Relaxed crystal structures

Al3B2 (Pn-3m), relaxed in r2SCAN:
{"group": "Pn-3m", "origin": 2, "cell": {"a": 5.135}, "sites": [["Al", "6d", 0.25, 0.75, 0.75], ["B", "4b", 0, 0, 0]]}

Al3B2 (R-3m), relaxed in r2SCAN:
{"group": "R-3m", "cell": {"a": 2.963, "c": 23.223}, "sites": [["Al", "3a", 0, 0, 0], ["Al", "6c", 0, 0, 0.4282], ["B", "6c", 0, 0, 0.1688]]}

Al3B2 (P-3m1), relaxed in r2SCAN:
{"group": "P-3m1", "cell": {"a": 2.958, "c": 116.001}, "sites": [["B", "2d", "1/3", "2/3", 0], ["B", "2d", "1/3", "2/3", 0.0282], ["B", "2d", "1/3", "2/3", 0.0564], ["B", "2d", "1/3", "2/3", 0.0845], ["B", "2d", "1/3", "2/3", 0.1127], ["B", "2d", "1/3", "2/3", 0.1408], ["B", "2d", "1/3", "2/3", 0.169], ["B", "2d", "1/3", "2/3", 0.197], ["B", "2d", "1/3", "2/3", 0.9718], ["B", "2d", "1/3", "2/3", 0.9436], ["B", "2d", "1/3", "2/3", 0.9155], ["B", "2d", "1/3", "2/3", 0.8873], ["B", "2d", "1/3", "2/3", 0.8592], ["B", "2d", "1/3", "2/3", 0.831], ["B", "2d", "1/3", "2/3", 0.8027], ["Al", "2c", 0, 0, 0.0141], ["Al", "2c", 0, 0, 0.0423], ["Al", "2c", 0, 0, 0.0704], ["Al", "2c", 0, 0, 0.0986], ["Al", "2c", 0, 0, 0.1268], ["Al", "2c", 0, 0, 0.155], ["Al", "2c", 0, 0, 0.1833], ["Al", "2c", 0, 0, 0.2119], ["Al", "2d", "1/3", "2/3", 0.2308], ["Al", "2d", "2/3", "1/3", 0.25], ["Al", "2c", 0, 0, 0.2693], ["Al", "2d", "1/3", "2/3", 0.2885], ["Al", "2d", "2/3", "1/3", 0.3077], ["Al", "2c", 0, 0, 0.327], ["Al", "2d", "1/3", "2/3", 0.3462], ["Al", "2d", "2/3", "1/3", 0.3654], ["Al", "2c", 0, 0, 0.3846], ["Al", "2d", "1/3", "2/3", 0.4039], ["Al", "2d", "2/3", "1/3", 0.4231], ["Al", "2c", 0, 0, 0.4423], ["Al", "2d", "1/3", "2/3", 0.4615], ["Al", "2d", "2/3", "1/3", 0.4808], ["Al", "1b", 0, 0, 0.5]]}

Al3B2 (P2/m), relaxed in r2SCAN:
{"group": "P2/m", "cell": {"a": 5.109, "b": 2.961, "c": 63.615, "beta": 91.5}, "sites": [["Al", "1a", 0, 0, 0], ["Al", "1e", 0.5, 0.5, 0], ["Al", "2m", 0.0163, 0, 0.0515], ["Al", "2n", 0.5166, 0.5, 0.0527], ["Al", "2m", 0.0321, 0, 0.1012], ["Al", "2m", 0.0486, 0, 0.1512], ["Al", "2n", 0.5486, 0.5, 0.15], ["Al", "2m", 0.0669, 0, 0.2032], ["Al", "2n", 0.5667, 0.5, 0.2031], ["Al", "2m", 0.4127, 0, 0.2377], ["Al", "2n", 0.9129, 0.5, 0.2377], ["Al", "2m", 0.7567, 0, 0.2727], ["Al", "2n", 0.2569, 0.5, 0.2727], ["Al", "2m", 0.1023, 0, 0.3079], ["Al", "2n", 0.6019, 0.5, 0.3079], ["Al", "2m", 0.4471, 0, 0.3428], ["Al", "2n", 0.9472, 0.5, 0.3428], ["Al", "2m", 0.792, 0, 0.3777], ["Al", "2n", 0.2922, 0.5, 0.3777], ["Al", "2m", 0.1373, 0, 0.4126], ["Al", "2n", 0.6376, 0.5, 0.4126], ["Al", "2m", 0.4822, 0, 0.4476], ["Al", "2n", 0.9821, 0.5, 0.4476], ["Al", "2m", 0.8275, 0, 0.4825], ["Al", "2n", 0.3273, 0.5, 0.4825], ["B", "2m", 0.3419, 0, 0.0254], ["B", "2m", 0.6745, 0, 0.0255], ["B", "2n", 0.841, 0.5, 0.0253], ["B", "2n", 0.1754, 0.5, 0.0254], ["B", "2m", 0.3571, 0, 0.0761], ["B", "2m", 0.6907, 0, 0.0761], ["B", "2n", 0.8562, 0.5, 0.0757], ["B", "2n", 0.1916, 0.5, 0.0756], ["B", "2m", 0.374, 0, 0.1265], ["B", "2m", 0.708, 0, 0.1266], ["B", "2n", 0.8732, 0.5, 0.1268], ["B", "2n", 0.2085, 0.5, 0.1268], ["B", "2m", 0.391, 0, 0.1768], ["B", "2m", 0.7241, 0, 0.1773], ["B", "2n", 0.8903, 0.5, 0.1771], ["B", "2n", 0.2248, 0.5, 0.1774]]}

Al7B16 (P6/mmm), no spin, relaxed in r2SCAN:
{"group": "P6/mmm", "cell": {"a": 5.969, "c": 6.422}, "sites": [["Al", "3f", 0.5, 0, 0], ["Al", "1b", 0, 0, 0.5], ["Al", "3g", 0.5, 0, 0.5], ["B", "4h", "1/3", "2/3", 0.2557], ["B", "12o", 0.1662, 0.3324, 0.249]]}

Al7B16 (Pmmm), no spin, relaxed in r2SCAN:
{"group": "Pmmm", "cell": {"a": 5.166, "b": 2.993, "c": 12.896}, "sites": [["Al", "1a", 0, 0, 0], ["Al", "1f", 0.5, 0.5, 0], ["Al", "2q", 0, 0, 0.2545], ["Al", "2t", 0.5, 0.5, 0.2609], ["Al", "1c", 0, 0, 0.5], ["B", "4w", 0.3337, 0, 0.1259], ["B", "4x", 0.1671, 0.5, 0.1252], ["B", "4w", 0.333, 0, 0.3757], ["B", "4x", 0.1674, 0.5, 0.3736]]}

Al3B2 (Cmmm), relaxed in r2SCAN:
{"group": "Cmmm", "cell": {"a": 3.013, "b": 11.116, "c": 3.334}, "sites": [["Al", "2a", 0, 0, 0], ["Al", "4j", 0, 0.3613, 0.5], ["B", "4i", 0, 0.2101, 0]]}

Al3B2 (P3), relaxed in r2SCAN:
{"group": "P3", "cell": {"a": 5.111, "c": 40.477}, "sites": [["Al", "1a", 0, 0, 0.0014], ["Al", "1b", "1/3", "2/3", 0.0001], ["Al", "1c", "2/3", "1/3", 0], ["Al", "1b", "1/3", "2/3", 0.0806], ["Al", "1c", "2/3", "1/3", 0.0793], ["Al", "1a", 0, 0, 0.1555], ["Al", "1c", "2/3", "1/3", 0.1568], ["Al", "1a", 0, 0, 0.2357], ["Al", "1b", "1/3", "2/3", 0.2346], ["Al", "1c", "2/3", "1/3", 0.2368], ["Al", "1a", 0, 0, 0.3147], ["Al", "1b", "1/3", "2/3", 0.3145], ["Al", "1a", 0, 0, 0.3938], ["Al", "1b", "1/3", "2/3", 0.3938], ["Al", "1c", "2/3", "1/3", 0.3925], ["Al", "3d", 0.3361, 0.0026, 0.4483], ["Al", "3d", 0.6666, -0.0006, 0.5036], ["Al", "1a", 0, 0, 0.559], ["Al", "1b", "1/3", "2/3", 0.559], ["Al", "1c", "2/3", "1/3", 0.5589], ["Al", "3d", 0.3335, 0.0002, 0.6141], ["Al", "3d", 0.6666, -0.0001, 0.6693], ["Al", "1a", 0, 0, 0.7241], ["Al", "1b", "1/3", "2/3", 0.7241], ["Al", "1c", "2/3", "1/3", 0.7241], ["Al", "3d", 0.3333, 0.0002, 0.7796], ["Al", "1a", 0, 0, 0.8351], ["Al", "1b", "1/3", "2/3", 0.8351], ["Al", "1c", "2/3", "1/3", 0.8351], ["Al", "3d", 0.6659, -0.0001, 0.8904], ["Al", "3d", 0.3309, 0, 0.9454], ["B", "3d", 0.3326, -0.0003, 0.0392], ["B", "3d", 0.6668, -0.0002, 0.0387], ["B", "3d", 0.3338, 0.0007, 0.1176], ["B", "3d", 0.6667, 0.0006, 0.1179], ["B", "3d", 0.3332, -0.0002, 0.1967], ["B", "3d", 0.6664, -0.0004, 0.1966], ["B", "3d", 0.3339, 0.0006, 0.2755], ["B", "3d", 0.6666, 0.0003, 0.2752], ["B", "3d", 0.3341, 0.0008, 0.3543], ["B", "3d", 0.6667, 0.0004, 0.3548]]}

Al3B2 (Pmmm), no spin, relaxed in r2SCAN:
{"group": "Pmmm", "cell": {"a": 2.991, "b": 11.463, "c": 3.306}, "sites": [["Al", "1c", 0, 0, 0.5], ["Al", "2p", 0.5, 0.2191, 0.5], ["Al", "2m", 0, 0.3591, 0], ["Al", "1h", 0.5, 0.5, 0.5], ["B", "2o", 0.5, 0.0766, 0], ["B", "2m", 0, 0.1541, 0]]}

Al3B2 (C2/m), relaxed in r2SCAN:
{"group": "C2/m", "cell": {"a": 45.227, "b": 3.575, "c": 6.354, "beta": 95.16}, "sites": [["Al", "4i", 0.0249, 0, 0.2418], ["Al", "4i", 0.0724, 0, 0.0109], ["Al", "4i", 0.0994, 0, 0.6613], ["Al", "4i", 0.1275, 0, 0.311], ["Al", "4i", 0.1718, 0, 0.0551], ["Al", "4i", 0.1985, 0, 0.7029], ["Al", "4i", 0.23, 0, 0.3716], ["Al", "4i", 0.2703, 0, 0.067], ["Al", "4i", 0.3344, 0, 0.4995], ["Al", "4i", 0.366, 0, 0.1413], ["Al", "4i", 0.4307, 0, 0.5875], ["Al", "4i", 0.4698, 0, 0.2204], ["B", "4i", 0.014, 0, 0.6023], ["B", "4i", 0.0516, 0, 0.5997], ["B", "4i", 0.1192, 0, 0.9824], ["B", "4i", 0.1812, 0, 0.3811], ["B", "4i", 0.2467, 0, 0.7496], ["B", "4i", 0.3175, 0, 0.1409], ["B", "4i", 0.3833, 0, 0.4939], ["B", "4i", 0.4533, 0, 0.8945]]}
